Relaxed structures from a DFT study of Mg on Al's site at the I1 stacking fault on (0001) in AlN (P63mc)

They can include metastable forms, forms that only their symmetry keeps from distorting, and reference structures, such as a clean host or a free molecule. Many lattices were held, and may come from another functional. Learned potentials proposed many of the starting structures, and made any amorphous part.

The perfect crystal (AlN), relaxed in r2SCAN with the lattice free:
{"group": "P6_3mc", "cell": {"a": 3.105, "c": 4.976}, "sites": [["Al", "2b", "1/3", "2/3", 0.9977], ["N", "2b", "1/3", "2/3", 0.3793]]}

A periodic cell with the fault and no guest (11 Al and 11 N atoms), relaxed in r2SCAN:
22
Lattice="3.1053 0 0 1.5526 2.6892 0 -1.5526 0.8964 27.4005" pbc="T T T"
N 1.553 2.689 1.883
Al 1.553 0.896 2.474
N 1.553 0.896 4.371
Al 1.553 2.689 4.963
N 1.553 2.689 6.86
Al 1.553 0.896 7.451
N 1.553 0.896 9.348
Al 1.553 2.689 9.94
N 1.553 2.689 11.837
Al 1.553 0.896 12.428
N 1.553 0.896 14.338
Al 0 1.793 14.942
N 0 1.793 16.838
Al 1.553 0.896 17.43
N 1.553 0.896 19.327
Al 0 1.793 19.919
N 0 1.793 21.817
Al 1.553 0.896 22.408
N 1.553 0.896 24.305
Al 0 1.793 24.897
N 0 1.793 26.794
Al 1.553 0.896 27.386

A periodic cell with the fault and no guest (19 Al and 19 N atoms), relaxed in r2SCAN:
38
Lattice="3.1053 0 0 1.5526 2.6892 0 -1.5526 0.8964 47.302" pbc="T T T"
N 1.553 2.689 1.881
Al 1.553 0.896 2.472
N 1.553 0.896 4.369
Al 1.553 2.689 4.96
N 1.553 2.689 6.858
Al 1.553 0.896 7.449
N 1.553 0.896 9.347
Al 1.553 2.689 9.937
N 1.553 2.689 11.835
Al 1.553 0.896 12.426
N 1.553 0.896 14.324
Al 1.553 2.689 14.915
N 1.553 2.689 16.813
Al 1.553 0.896 17.404
N 1.553 0.896 19.302
Al 1.553 2.689 19.892
N 1.553 2.689 21.791
Al 1.553 0.896 22.382
N 1.553 0.896 24.293
Al 0 1.793 24.895
N 0 1.793 26.793
Al 1.553 0.896 27.382
N 1.553 0.896 29.28
Al 0 1.793 29.87
N 0 1.793 31.768
Al 1.553 0.896 32.358
N 1.553 0.896 34.256
Al 0 1.793 34.846
N 0 1.793 36.744
Al 1.553 0.896 37.334
N 1.553 0.896 39.231
Al 0 1.793 39.822
N 0 1.793 41.719
Al 1.553 0.896 42.309
N 1.553 0.896 44.207
Al 0 1.793 44.798
N 0 1.793 46.695
Al 1.553 0.896 47.285

A periodic cell with the fault and a point defect at one site (131 Al, 1 Mg and 132 N atoms, charge -1), relaxed in r2SCAN:
264
Lattice="9.3158 -5.3785 0 0 10.757 0 -1.5526 0.8964 27.4005" pbc="T T T"
N 4.659 -2.688 1.872
N 7.765 -2.689 1.872
N 0.001 0.001 1.872
N 3.106 0.001 1.872
N 6.211 0.001 1.872
N 1.554 2.69 1.872
N 4.659 2.69 1.872
N 7.765 2.69 1.872
N 0.001 5.379 1.872
N 3.107 5.379 1.872
N 6.212 5.379 1.872
N 1.554 8.069 1.872
Al 7.765 -4.482 2.47
Al 3.107 -1.792 2.47
Al 6.212 -1.792 2.468
Al 1.554 0.897 2.47
Al 4.659 0.897 2.47
Al 7.764 0.897 2.469
Al 0.002 3.586 2.47
Al 3.106 3.586 2.47
Al 6.212 3.586 2.468
Al 1.554 6.275 2.468
Al 4.659 6.275 2.469
Al 0.001 8.965 2.47
N 7.765 -4.482 4.361
N 3.107 -1.792 4.361
N 6.212 -1.792 4.359
N 1.554 0.897 4.36
N 4.659 0.896 4.361
N 7.765 0.897 4.359
N 0.002 3.586 4.361
N 3.106 3.586 4.361
N 6.212 3.586 4.359
N 1.554 6.275 4.358
N 4.66 6.275 4.359
N 0.002 8.965 4.361
Al 4.66 -2.689 4.961
Al 7.764 -2.689 4.96
Al 0.003 0.001 4.965
Al 3.106 0.001 4.965
Al 6.213 0 4.961
Al 1.554 2.688 4.965
Al 4.66 2.69 4.96
Al 7.764 2.69 4.961
Al 0.002 5.379 4.961
Al 3.107 5.379 4.961
Al 6.212 5.378 4.961
Al 1.554 8.067 4.96
N 4.662 -2.69 6.85
N 7.763 -2.688 6.848
N 6.214 -0.001 6.85
N 4.662 2.69 6.848
N 7.764 2.689 6.85
N 0.003 5.38 6.85
N 3.107 5.38 6.85
N 6.212 5.377 6.85
N 1.555 8.065 6.848
N 0.003 0.001 6.854
N 3.106 0.001 6.854
N 1.555 2.688 6.854
Al 7.764 -4.481 7.454
Al 6.212 -1.793 7.458
Al 1.555 0.896 7.474
Al 4.662 0.898 7.454
Al 7.765 0.896 7.456
Al 0 3.586 7.454
Al 3.109 3.586 7.454
Al 6.213 3.586 7.458
Al 1.555 6.274 7.458
Al 4.66 6.275 7.456
Al 0.003 8.962 7.454
Al 3.107 8.962 7.454
N 7.756 -4.478 9.336
N 6.21 -1.792 9.349
N 4.668 0.901 9.336
N 7.765 0.896 9.344
N -0.007 3.59 9.336
N 3.116 3.59 9.336
N 6.215 3.587 9.349
N 1.555 6.272 9.349
N 4.66 6.275 9.344
N 0.002 8.954 9.336
N 3.107 8.954 9.336
N 1.554 0.896 9.365
Al 7.767 -2.691 9.949
Al 4.658 2.688 9.949
Al 1.554 8.069 9.949
Al 3.121 -0.008 9.961
Al 6.213 0.002 9.952
Al 1.554 2.705 9.961
Al 7.766 2.688 9.952
Al 0 5.377 9.952
Al 3.109 5.377 9.952
Al 6.212 5.38 9.952
Al 4.658 8.066 9.952
Al -0.012 10.748 9.961
N 7.764 -2.689 11.844
N 3.218 -0.065 11.807
N 6.233 -0.003 11.845
N 4.659 2.689 11.844
N 7.751 2.672 11.845
N 1.554 2.819 11.807
N -0.007 5.398 11.845
N 3.115 5.398 11.845
N 6.19 5.375 11.845
N 1.554 8.067 11.844
N 4.672 8.05 11.845
N -0.111 10.692 11.807
Al 3.12 -1.793 12.43
Al 6.213 -1.794 12.432
Mg 1.554 0.896 12.432
Al 4.666 0.884 12.429
Al 7.764 0.896 12.44
Al 0.008 3.597 12.429
Al 3.1 3.597 12.43
Al 6.21 3.584 12.432
Al 1.554 6.277 12.432
Al 4.659 6.275 12.441
Al 7.757 6.263 12.429
Al -0.012 8.964 12.429
N 7.758 -4.479 14.354
N 6.207 -1.791 14.351
N 4.663 0.9 14.354
N 7.763 0.896 14.356
N -0.005 3.588 14.353
N 3.111 3.588 14.354
N 6.214 3.587 14.35
N 1.553 6.271 14.35
N 4.658 6.275 14.356
N 0.001 8.958 14.354
N 3.105 8.958 14.354
N 1.552 0.897 14.495
Al 6.211 -3.584 14.947
Al 4.652 -0.893 14.944
Al 7.762 -0.897 14.947
Al 6.211 1.794 14.947
Al 1.553 4.475 14.944
Al 4.659 4.481 14.947
Al 7.769 4.485 14.944
Al 0.002 7.17 14.947
Al 3.104 7.17 14.947
Al 1.553 -0.892 14.96
Al 0.004 1.791 14.96
Al 3.101 1.79 14.96
N 6.206 -3.584 16.852
N 4.656 -0.896 16.851
N 7.759 -0.894 16.852
N -0.017 1.803 16.871
N 3.122 1.803 16.871
N 6.213 1.795 16.852
N 1.552 4.481 16.851
N 4.661 4.485 16.852
N 7.764 4.483 16.851
N -0.001 7.167 16.852
N 3.105 7.168 16.852
N 1.552 9.841 16.871
Al 7.759 -4.48 17.434
Al 6.209 -1.792 17.43
Al 1.552 0.897 17.399
Al 4.661 0.898 17.434
Al 7.763 0.897 17.43
Al -0.004 3.589 17.434
Al 3.108 3.589 17.434
Al 6.212 3.587 17.43
Al 1.552 6.273 17.43
Al 4.657 6.275 17.431
Al -0.001 8.96 17.434
Al 3.106 8.96 17.435
N 3.108 -1.795 19.337
N 6.21 -1.793 19.334
N 1.552 0.897 19.321
N 4.661 0.895 19.337
N 7.763 0.897 19.334
N -0.001 3.59 19.337
N 3.105 3.59 19.337
N 6.209 3.586 19.334
N 1.552 6.276 19.334
N 4.657 6.275 19.334
N 7.759 6.274 19.337
N -0.004 8.962 19.337
Al 6.209 -3.585 19.915
Al 1.552 -0.893 19.906
Al 4.658 -0.896 19.916
Al 7.762 -0.895 19.915
Al 0.001 1.792 19.906
Al 3.102 1.792 19.906
Al 6.211 1.793 19.915
Al 1.552 4.484 19.916
Al 4.658 4.483 19.915
Al 7.761 4.482 19.916
Al -0.001 7.171 19.915
Al 3.105 7.171 19.915
N 6.209 -3.584 21.816
N 1.552 -0.895 21.811
N 4.657 -0.896 21.817
N 7.761 -0.895 21.816
N -0.001 1.794 21.811
N 3.104 1.794 21.811
N 6.21 1.794 21.816
N 1.552 4.484 21.817
N 4.658 4.483 21.816
N 7.762 4.483 21.817
N -0.001 7.171 21.816
N 3.104 7.171 21.816
Al 7.763 -4.481 22.398
Al 3.103 -1.791 22.398
Al 6.209 -1.792 22.401
Al 1.552 0.898 22.396
Al 4.656 0.898 22.398
Al 7.762 0.897 22.401
Al -0.001 3.586 22.398
Al 3.104 3.586 22.398
Al 6.21 3.587 22.401
Al 1.552 6.276 22.401
Al 4.657 6.276 22.401
Al 0 8.966 22.398
N 7.763 -4.481 24.298
N 3.104 -1.791 24.298
N 6.21 -1.792 24.3
N 1.552 0.898 24.297
N 4.657 0.898 24.298
N 7.763 0.898 24.3
N -0.001 3.587 24.298
N 3.105 3.587 24.298
N 6.21 3.587 24.3
N 1.552 6.276 24.3
N 4.657 6.276 24.3
N 0 8.965 24.298
Al 6.21 -3.585 24.888
Al 1.552 -0.895 24.887
Al 4.657 -0.895 24.887
Al 7.763 -0.896 24.888
Al -0.001 1.794 24.887
Al 3.104 1.794 24.887
Al 6.209 1.794 24.888
Al 1.552 4.483 24.887
Al 4.657 4.483 24.888
Al 7.763 4.484 24.887
Al -0.001 7.173 24.888
Al 3.105 7.173 24.888
N 6.211 -3.585 26.785
N 1.553 -0.895 26.785
N 4.658 -0.895 26.785
N 7.764 -0.896 26.785
N 0 1.794 26.784
N 3.105 1.794 26.785
N 6.211 1.794 26.785
N 1.553 4.483 26.785
N 4.658 4.483 26.785
N 7.764 4.483 26.785
N 0 7.173 26.785
N 3.106 7.173 26.785
Al 3.105 -1.792 27.378
Al 6.211 -1.792 27.379
Al -1.552 0.898 27.379
Al 1.553 0.898 27.379
Al 4.658 0.898 27.378
Al 7.763 0.897 27.378
Al 0 3.586 27.379
Al 3.105 3.586 27.379
Al 6.211 3.587 27.378
Al 1.553 6.276 27.378
Al 4.658 6.276 27.378
Al 0 8.966 27.379

A periodic cell with the fault and a point defect at one site (131 Al, 1 Mg and 132 N atoms, charge -1), relaxed in r2SCAN:
264
Lattice="9.3158 -5.3785 0 0 10.757 0 -1.5526 0.8964 27.4005" pbc="T T T"
N 4.658 -2.69 1.875
N 7.764 -2.69 1.874
N 0.001 0 1.874
N 3.106 0 1.874
N 6.211 0 1.875
N 1.553 2.689 1.874
N 4.658 2.689 1.874
N 7.764 2.689 1.875
N 0.001 5.378 1.875
N 3.106 5.378 1.875
N 6.211 5.378 1.875
N 1.553 8.068 1.874
Al 7.764 -4.483 2.467
Al 3.106 -1.793 2.467
Al 6.211 -1.793 2.467
Al 1.553 0.896 2.467
Al 4.658 0.896 2.467
Al 7.764 0.896 2.467
Al 0.001 3.585 2.467
Al 3.106 3.585 2.467
Al 6.211 3.585 2.467
Al 1.553 6.275 2.467
Al 4.659 6.274 2.467
Al 0.001 8.964 2.467
N 7.764 -4.482 4.361
N 3.106 -1.793 4.361
N 6.212 -1.793 4.36
N 1.553 0.896 4.361
N 4.659 0.896 4.361
N 7.764 0.896 4.361
N 0.001 3.585 4.361
N 3.106 3.585 4.361
N 6.211 3.585 4.361
N 1.553 6.275 4.361
N 4.659 6.274 4.361
N 0.001 8.964 4.361
Al 4.659 -2.69 4.958
Al 7.764 -2.69 4.959
Al 0.001 0 4.959
Al 3.106 0 4.959
Al 6.211 -0.001 4.958
Al 1.554 2.689 4.959
Al 4.658 2.689 4.958
Al 7.764 2.689 4.958
Al 0.001 5.378 4.959
Al 3.106 5.378 4.958
Al 6.211 5.378 4.959
Al 1.553 8.068 4.958
N 4.66 -2.69 6.849
N 6.212 -0.001 6.849
N 4.658 2.689 6.849
N 7.765 2.689 6.849
N 3.106 5.377 6.849
N 1.554 8.068 6.849
N 7.764 -2.69 6.85
N 0.001 0 6.85
N 3.107 -0.001 6.851
N 1.554 2.689 6.85
N 0.001 5.378 6.851
N 6.211 5.378 6.851
Al 7.765 -4.483 7.453
Al 3.107 -1.794 7.451
Al 6.212 -1.794 7.453
Al 1.554 0.896 7.453
Al 4.66 0.896 7.451
Al 7.764 0.897 7.451
Al 0.001 3.585 7.453
Al 3.106 3.585 7.453
Al 6.211 3.584 7.451
Al 1.555 6.275 7.451
Al 4.658 6.275 7.451
Al 0.001 8.964 7.453
N 7.764 -4.483 9.342
N 6.213 -1.794 9.343
N 1.555 0.895 9.342
N 4.663 0.896 9.34
N 7.763 0.898 9.34
N 0.002 3.586 9.341
N 3.106 3.585 9.343
N 6.211 3.582 9.34
N 1.556 6.277 9.34
N 4.656 6.275 9.34
N 0.002 8.964 9.343
N 3.108 8.961 9.34
Al 4.661 -2.691 9.949
Al 3.111 -0.003 9.942
Al 6.214 -0.001 9.948
Al 4.658 2.687 9.948
Al 7.764 2.69 9.948
Al 0.002 5.382 9.942
Al 3.105 5.377 9.948
Al 6.208 5.376 9.942
Al 1.555 8.069 9.948
Al 7.766 -2.691 9.952
Al 0.002 0.001 9.952
Al 1.553 2.688 9.952
N 7.767 -2.691 11.837
N 0.002 0.002 11.836
N 3.122 -0.009 11.82
N 6.218 -0.002 11.839
N 1.552 2.687 11.837
N 4.655 2.684 11.839
N 7.763 2.694 11.839
N 0.002 5.395 11.82
N 3.101 5.376 11.839
N 6.197 5.369 11.82
N 1.556 8.073 11.839
N 4.664 8.063 11.839
Al 3.113 -1.793 12.441
Al 6.22 -1.798 12.445
Al 1.568 0.888 12.449
Al 4.662 0.89 12.441
Al 7.768 0.9 12.441
Al 0.001 3.601 12.449
Al 3.099 3.58 12.445
Al 6.206 3.586 12.441
Al 1.551 6.279 12.441
Al 4.657 6.269 12.441
Al 7.751 6.266 12.449
Al 0.002 8.972 12.445
N 1.661 0.834 14.305
N 4.681 0.89 14.347
N 7.759 0.917 14.347
N 6.196 3.569 14.346
N 0.001 3.709 14.305
N 7.657 6.213 14.305
N 1.559 6.296 14.347
N 4.638 6.268 14.347
N 3.122 8.948 14.347
N 6.214 -1.795 14.351
N 3.104 3.584 14.35
N 0.001 8.966 14.35
Al 1.571 -0.894 14.942
Al 4.664 -0.9 14.948
Al 7.775 -0.884 14.942
Mg 0.001 1.793 14.949
Al 3.112 1.776 14.942
Al 1.543 4.494 14.942
Al 4.654 4.479 14.948
Al 7.747 4.485 14.942
Al 0.001 7.177 14.948
Al 6.206 7.155 14.942
Al 6.212 1.792 14.951
Al 3.106 7.171 14.951
N 4.66 -0.898 16.851
N 7.763 -0.892 16.852
N 3.111 1.79 16.852
N 6.211 1.792 16.853
N 1.554 4.487 16.852
N 4.657 4.481 16.851
N 7.76 4.478 16.851
N 0.001 7.172 16.851
N 3.106 7.171 16.853
N 6.206 7.169 16.852
N 1.557 9.857 16.851
N 0.001 1.792 16.992
Al 7.768 -4.48 17.444
Al 3.106 -1.793 17.433
Al 6.216 -1.796 17.428
Al 1.549 0.898 17.444
Al 4.658 0.895 17.432
Al 7.764 0.896 17.433
Al 0.001 3.581 17.444
Al 3.101 3.582 17.428
Al 6.211 3.586 17.433
Al 1.553 6.274 17.433
Al 4.659 6.274 17.433
Al 0 8.969 17.428
N 6.211 -1.794 19.336
N 4.662 0.895 19.337
N 7.763 0.9 19.337
N 3.105 3.585 19.336
N 6.208 3.583 19.337
N 1.553 6.278 19.337
N 4.655 6.273 19.337
N 0 8.965 19.336
N 3.108 8.961 19.337
N 1.57 0.886 19.356
N 0 3.605 19.356
N 7.746 6.265 19.356
Al 4.659 -0.898 19.915
Al 7.762 -0.893 19.92
Al 0 1.792 19.885
Al 3.109 1.791 19.92
Al 6.211 1.792 19.917
Al 1.554 4.485 19.92
Al 4.657 4.481 19.915
Al 7.761 4.479 19.92
Al 0 7.172 19.915
Al 3.105 7.171 19.916
Al 6.207 7.17 19.92
Al 1.556 9.857 19.92
N 6.206 -3.584 21.824
N 4.657 -0.896 21.82
N 7.759 -0.894 21.824
N -0.001 1.793 21.808
N 3.109 1.795 21.824
N 6.21 1.792 21.821
N 1.556 4.484 21.824
N 4.658 4.482 21.82
N 7.763 4.477 21.824
N 0 7.17 21.82
N 3.105 7.171 21.821
N 1.553 9.856 21.824
Al 7.765 -4.481 22.392
Al 3.106 -1.794 22.403
Al 6.209 -1.792 22.403
Al 1.55 0.897 22.392
Al 4.658 0.896 22.403
Al 7.763 0.897 22.403
Al 0 3.583 22.392
Al 3.106 3.586 22.403
Al 6.21 3.585 22.403
Al 1.553 6.275 22.403
Al 4.657 6.274 22.403
Al 0 8.962 22.403
N 7.763 -4.482 24.299
N 3.106 -1.793 24.305
N 6.209 -1.793 24.305
N 1.552 0.896 24.299
N 4.658 0.896 24.305
N 7.763 0.897 24.305
N -0.001 3.585 24.299
N 3.105 3.586 24.305
N 6.209 3.585 24.305
N 1.552 6.276 24.305
N 4.657 6.274 24.305
N -0.001 8.963 24.305
Al 6.211 -3.586 24.887
Al 1.552 -0.895 24.887
Al 4.658 -0.897 24.891
Al 7.764 -0.897 24.887
Al -0.001 1.793 24.884
Al 3.104 1.792 24.887
Al 6.21 1.793 24.891
Al 1.551 4.481 24.887
Al 4.657 4.482 24.891
Al 7.763 4.483 24.887
Al 0 7.171 24.891
Al 3.105 7.171 24.891
N 6.211 -3.586 26.788
N 1.552 -0.896 26.788
N 4.658 -0.897 26.79
N 7.763 -0.897 26.788
N 0 1.793 26.786
N 3.105 1.792 26.788
N 6.21 1.793 26.79
N 1.552 4.482 26.788
N 4.658 4.482 26.79
N 7.763 4.482 26.788
N 0 7.171 26.79
N 3.105 7.171 26.79
Al 7.763 -4.482 27.377
Al 3.105 -1.793 27.378
Al 6.211 -1.793 27.378
Al 1.552 0.896 27.377
Al 4.657 0.896 27.378
Al 7.763 0.896 27.378
Al 0 3.585 27.377
Al 3.105 3.585 27.377
Al 6.211 3.586 27.378
Al 1.553 6.274 27.378
Al 4.658 6.275 27.378
Al 0 8.964 27.377

A periodic cell with the fault and a point defect at one site (131 Al, 1 Mg and 132 N atoms, charge -1), relaxed in r2SCAN:
264
Lattice="9.3158 -5.3785 0 0 10.757 0 -1.5526 0.8964 27.4005" pbc="T T T"
N 4.657 -2.689 1.871
N 7.763 -2.689 1.872
N 0 0 1.872
N 3.104 0 1.872
N 6.21 0 1.87
N 1.552 2.689 1.872
N 4.657 2.69 1.872
N 7.763 2.689 1.871
N -0.001 5.378 1.872
N 3.105 5.378 1.872
N 6.21 5.378 1.87
N 1.552 8.068 1.87
Al 6.21 -1.792 2.473
Al 1.552 0.898 2.476
Al 4.658 0.896 2.471
Al 7.762 0.896 2.473
Al 0.001 3.585 2.476
Al 3.104 3.585 2.476
Al 6.21 3.586 2.473
Al 1.552 6.276 2.472
Al 4.658 6.275 2.473
Al 7.762 6.274 2.472
Al 0 8.963 2.473
Al 3.104 8.963 2.473
N 6.209 -1.792 4.361
N 1.553 0.897 4.365
N 4.66 0.895 4.358
N 7.762 0.896 4.361
N 0.001 3.584 4.365
N 3.105 3.584 4.365
N 6.212 3.586 4.361
N 1.553 6.277 4.358
N 4.66 6.275 4.361
N 7.761 6.273 4.359
N 0.001 8.962 4.361
N 3.105 8.962 4.361
Al 4.658 -2.69 4.967
Al 7.762 -2.691 4.964
Al 3.108 -0.001 4.964
Al 6.211 -0.001 4.969
Al 1.553 2.689 4.985
Al 4.66 2.687 4.964
Al 7.763 2.688 4.967
Al 0.001 5.38 4.964
Al 3.105 5.38 4.964
Al 6.211 5.378 4.969
Al 1.553 8.067 4.969
Al -0.002 10.756 4.964
N 7.756 -2.695 6.846
N 3.116 -0.006 6.846
N 4.668 2.683 6.846
N 0.001 5.388 6.846
N 3.107 5.388 6.846
N -0.007 10.751 6.846
N 4.659 -2.69 6.855
N 6.214 -0.002 6.86
N 1.554 2.688 6.875
N 7.765 2.688 6.856
N 6.21 5.376 6.86
N 1.554 8.069 6.86
Al 7.767 -4.482 7.461
Al 3.108 -1.793 7.464
Al 6.212 -1.796 7.464
Al 1.554 0.879 7.47
Al 4.657 0.897 7.461
Al 7.766 0.897 7.464
Al -0.013 3.593 7.47
Al 3.121 3.593 7.47
Al 6.212 3.583 7.464
Al 1.554 6.272 7.461
Al 4.658 6.275 7.464
Al 0 8.964 7.464
N 1.555 0.765 9.315
N -0.111 3.65 9.315
N 3.221 3.65 9.315
N 7.766 -4.482 9.357
N 6.19 -1.79 9.357
N 4.659 0.896 9.357
N 7.751 0.913 9.357
N 6.235 3.588 9.357
N 1.555 6.272 9.357
N 4.674 6.291 9.357
N -0.006 8.943 9.357
N 3.115 8.942 9.357
Al 7.759 -2.675 9.941
Al 3.098 -0.013 9.941
Al 6.21 0.001 9.944
Mg 1.554 2.688 9.926
Al 4.666 2.703 9.941
Al -0.014 5.376 9.942
Al 3.123 5.376 9.942
Al 6.216 5.379 9.944
Al 1.555 8.063 9.944
Al 0.011 10.744 9.941
Al 4.66 -2.69 9.952
Al 7.765 2.689 9.952
N 6.211 0 11.848
N 6.214 5.379 11.848
N 1.554 8.066 11.848
N 4.66 -2.69 11.854
N 7.76 -2.688 11.851
N 3.108 -0.006 11.851
N 4.665 2.69 11.851
N 7.765 2.689 11.854
N -0.002 5.381 11.851
N 3.111 5.381 11.851
N 0.001 10.751 11.851
N 1.555 2.689 11.969
Al 7.77 -4.48 12.427
Al 3.106 -1.793 12.432
Al 6.213 -1.792 12.432
Al 1.555 0.906 12.441
Al 4.655 0.898 12.427
Al 7.764 0.895 12.432
Al 0.011 3.58 12.441
Al 3.099 3.58 12.441
Al 6.212 3.586 12.432
Al 1.555 6.269 12.427
Al 4.66 6.273 12.432
Al 0.003 8.964 12.432
N 7.766 -4.481 14.349
N 4.658 0.897 14.349
N 1.554 6.273 14.349
N 6.209 -1.79 14.352
N 1.554 0.882 14.372
N 7.761 0.898 14.352
N -0.011 3.592 14.371
N 3.119 3.592 14.372
N 6.215 3.588 14.352
N 4.663 6.276 14.352
N 0.002 8.96 14.352
N 3.106 8.96 14.352
Al 6.214 -3.584 14.943
Al 4.656 -0.895 14.943
Al 7.759 -0.894 14.95
Al 0.004 1.794 14.944
Al 3.103 1.794 14.944
Al 6.209 1.795 14.943
Al 1.554 4.478 14.944
Al 7.768 4.483 14.943
Al 0.001 7.168 14.943
Al 3.107 7.168 14.943
Al 4.664 4.485 14.95
Al 1.554 9.855 14.95
N 6.212 -3.584 16.847
N 4.657 -0.896 16.847
N 6.21 1.794 16.847
N 1.553 4.483 16.85
N 7.765 4.482 16.847
N 0 7.17 16.847
N 3.106 7.17 16.847
N 7.759 -0.894 16.853
N 0 1.792 16.85
N 3.106 1.792 16.85
N 4.663 4.485 16.853
N 1.553 9.855 16.853
Al 7.764 -4.482 17.428
Al 6.209 -1.792 17.429
Al 1.553 0.895 17.425
Al 4.658 0.897 17.428
Al 7.762 0.898 17.429
Al -0.001 3.586 17.425
Al 3.107 3.586 17.425
Al 6.213 3.586 17.429
Al 1.553 6.274 17.428
Al 4.66 6.276 17.429
Al 0 8.962 17.429
Al 3.106 8.962 17.429
N 7.762 -4.482 19.329
N 3.105 -1.793 19.33
N 6.209 -1.793 19.33
N 1.552 0.896 19.328
N 4.658 0.896 19.329
N 7.762 0.898 19.33
N -0.001 3.586 19.328
N 3.105 3.586 19.328
N 6.211 3.586 19.33
N 1.552 6.276 19.329
N 4.658 6.276 19.33
N -0.001 8.964 19.33
Al 6.21 -3.585 19.913
Al 1.552 -0.896 19.912
Al 4.657 -0.896 19.913
Al 7.762 -0.896 19.912
Al 0 1.793 19.911
Al 3.104 1.793 19.911
Al 6.21 1.793 19.913
Al 1.552 4.482 19.911
Al 4.657 4.482 19.912
Al 7.763 4.482 19.913
Al -0.001 7.171 19.913
Al 3.105 7.171 19.913
N 6.209 -3.585 21.811
N 1.551 -0.896 21.811
N 4.656 -0.896 21.812
N 7.761 -0.896 21.81
N -0.002 1.794 21.81
N 3.103 1.794 21.81
N 6.209 1.794 21.811
N 1.551 4.483 21.81
N 4.656 4.483 21.811
N 7.762 4.483 21.812
N -0.002 7.172 21.811
N 3.104 7.172 21.812
Al 7.762 -4.481 22.399
Al 3.103 -1.792 22.399
Al 6.209 -1.792 22.399
Al 1.551 0.897 22.398
Al 4.656 0.897 22.399
Al 7.761 0.897 22.399
Al -0.002 3.586 22.398
Al 3.103 3.586 22.398
Al 6.209 3.587 22.399
Al 1.551 6.275 22.399
Al 4.656 6.276 22.399
Al -0.002 8.965 22.399
N 7.761 -4.481 24.296
N 3.103 -1.792 24.296
N 6.209 -1.792 24.296
N 1.551 0.897 24.295
N 4.656 0.897 24.296
N 7.761 0.897 24.296
N -0.002 3.586 24.295
N 3.103 3.586 24.295
N 6.208 3.586 24.296
N 1.55 6.275 24.296
N 4.656 6.276 24.296
N -0.002 8.965 24.296
Al 6.209 -3.585 24.889
Al 1.551 -0.895 24.889
Al 4.656 -0.896 24.889
Al 7.761 -0.896 24.889
Al -0.002 1.794 24.889
Al 3.103 1.794 24.889
Al 6.209 1.793 24.889
Al 1.551 4.483 24.889
Al 4.656 4.483 24.889
Al 7.761 4.483 24.889
Al -0.002 7.172 24.889
Al 3.103 7.172 24.889
N 6.209 -3.585 26.783
N 1.551 -0.896 26.783
N 4.657 -0.896 26.783
N 7.762 -0.896 26.783
N -0.002 1.793 26.783
N 3.103 1.793 26.783
N 6.209 1.793 26.783
N 1.551 4.482 26.783
N 4.656 4.482 26.783
N 7.761 4.483 26.783
N -0.002 7.171 26.783
N 3.103 7.172 26.783
Al 7.762 -4.482 27.382
Al 3.104 -1.793 27.381
Al 6.209 -1.792 27.382
Al 1.551 0.897 27.381
Al 4.656 0.897 27.38
Al 7.761 0.896 27.382
Al -0.001 3.586 27.381
Al 3.103 3.586 27.381
Al 6.209 3.586 27.381
Al 1.551 6.275 27.381
Al 4.656 6.275 27.38
Al -0.002 8.965 27.38
